Relaxed point defects in Li2V7Si4S16 (Pm)

Each is one defect in a periodic cell, named by the atoms that it adds and removes. Nearby atoms may have rearranged, and its site needn't be the most stable one. Unless it was free, the lattice is the bulk crystal's, which may come from another functional.

One V vacancy (Li8S64Si16V27, net moment 14.6 μB), relaxed in r2SCAN+rVV10:
115
Lattice="11.7013 -7.1129 -0.0153 -11.7069 -7.1219 0.0311 -11.7281 -14.2256 -12.416" pbc="T T T"
S -9.47 -23.027 -12.37
S -3.559 -23.014 -12.391
S -15.333 -19.721 -12.354
S -9.52 -19.708 -12.377
S -3.58 -19.718 -12.404
S -15.305 -23.018 -12.344
Li -11.778 -26.575 -12.16
Li -16.768 -17.774 -11.754
Li -5.105 -17.834 -11.781
Li -8.114 -24.942 -11.49
Li -13.677 -17.844 -11.477
Li -8.137 -17.816 -11.493
Li -13.805 -24.8 -11.382
V -16.795 -21.386 -11.086
V -10.938 -21.387 -11.124
V -5.04 -21.384 -11.112
Li -10.795 -14.571 -11.027
S -6.44 -23.26 -10.186
S -12.329 -19.56 -10.16
S -18.166 -19.48 -10.163
S -6.432 -19.477 -10.203
S -6.469 -16.145 -10.185
S -12.33 -23.215 -10.145
S -12.371 -16.165 -10.145
S -0.619 -19.518 -10.047
S -15.203 -17.817 -9.277
S -9.339 -17.805 -9.289
S -3.503 -17.802 -9.281
S 2.373 -17.798 -9.306
Si -11.456 -17.836 -9.249
Si 0.265 -17.781 -9.216
S -9.492 -21.372 -9.08
S -3.619 -21.369 -9.052
Si -17.304 -17.82 -9.112
Si -5.607 -17.806 -9.135
S -3.652 -14.253 -9.076
S -9.458 -14.254 -9.024
V -7.997 -23.147 -8.177
V -13.848 -19.59 -8.187
V -8.001 -19.569 -8.212
V -13.836 -16.057 -8.156
V -8.006 -16.054 -8.155
V -2.143 -16.018 -8.182
V -8.006 -12.441 -8.182
V -2.16 -19.553 -8.15
S -12.346 -17.838 -7.273
S -0.653 -17.788 -7.26
S -6.525 -17.823 -7.215
Si 1.316 -14.267 -7.158
S -6.521 -10.688 -7.223
S -6.665 -21.361 -7.086
Si -16.237 -14.28 -7.097
Si -10.379 -14.272 -7.11
Si -4.546 -14.273 -7.125
S -6.675 -14.248 -7.073
S -0.816 -14.242 -7.089
S -12.518 -14.259 -7.049
S -3.639 -15.961 -6.154
S 2.222 -15.951 -6.178
S -3.598 -12.606 -6.158
S 2.264 -12.603 -6.185
S -3.622 -8.844 -6.153
S -3.608 -19.729 -6.114
S -9.482 -15.957 -6.123
S -9.447 -12.601 -6.125
V -10.896 -10.739 -5.252
V 0.809 -10.741 -5.291
V -5.036 -17.86 -5.227
V -5.03 -10.741 -5.242
V -2.125 -14.311 -4.972
V 3.74 -14.301 -4.99
V -13.816 -14.308 -4.92
V -7.968 -14.3 -4.933
S -0.67 -16.157 -4.084
S -6.492 -16.14 -4.054
S -12.395 -12.407 -4.055
S -6.54 -12.403 -4.066
S -0.721 -12.391 -4.136
S 5.159 -12.403 -4.086
S -6.496 -9.026 -4.065
S -0.646 -9.03 -4.078
S 2.141 -10.638 -3.186
Si -13.293 -10.717 -3.073
S -9.574 -10.7 -3.139
Si -7.445 -10.704 -3.124
S -3.727 -10.674 -3.112
Si -1.599 -10.709 -3.138
Si 4.266 -10.696 -3.148
S 7.979 -10.678 -3.131
S 2.336 -14.277 -2.953
S -3.567 -14.253 -2.936
S -3.529 -7.137 -2.895
S 2.358 -7.124 -2.894
V 0.841 -12.463 -2.2
V 0.804 -5.368 -2.051
V -5.064 -12.484 -2.033
V -10.893 -8.906 -2.033
V -5.079 -8.861 -1.979
V 6.634 -8.861 -2.009
V 0.812 -8.847 -2.011
V -5.066 -5.369 -2.033
S -6.609 -10.698 -1.17
S 5.099 -10.673 -1.191
S -0.697 -10.647 -1.204
S -0.687 -3.569 -1.187
Si -2.681 -14.264 -0.993
S -0.563 -14.25 -0.966
Si -8.566 -7.16 -0.921
Si -2.679 -7.134 -0.933
S -0.552 -7.114 -0.867
Si 3.167 -7.129 -0.891
S -6.417 -7.108 -0.842
S 5.312 -7.105 -0.847
S 2.271 -12.536 -0.099
S 2.293 -1.745 -0.08
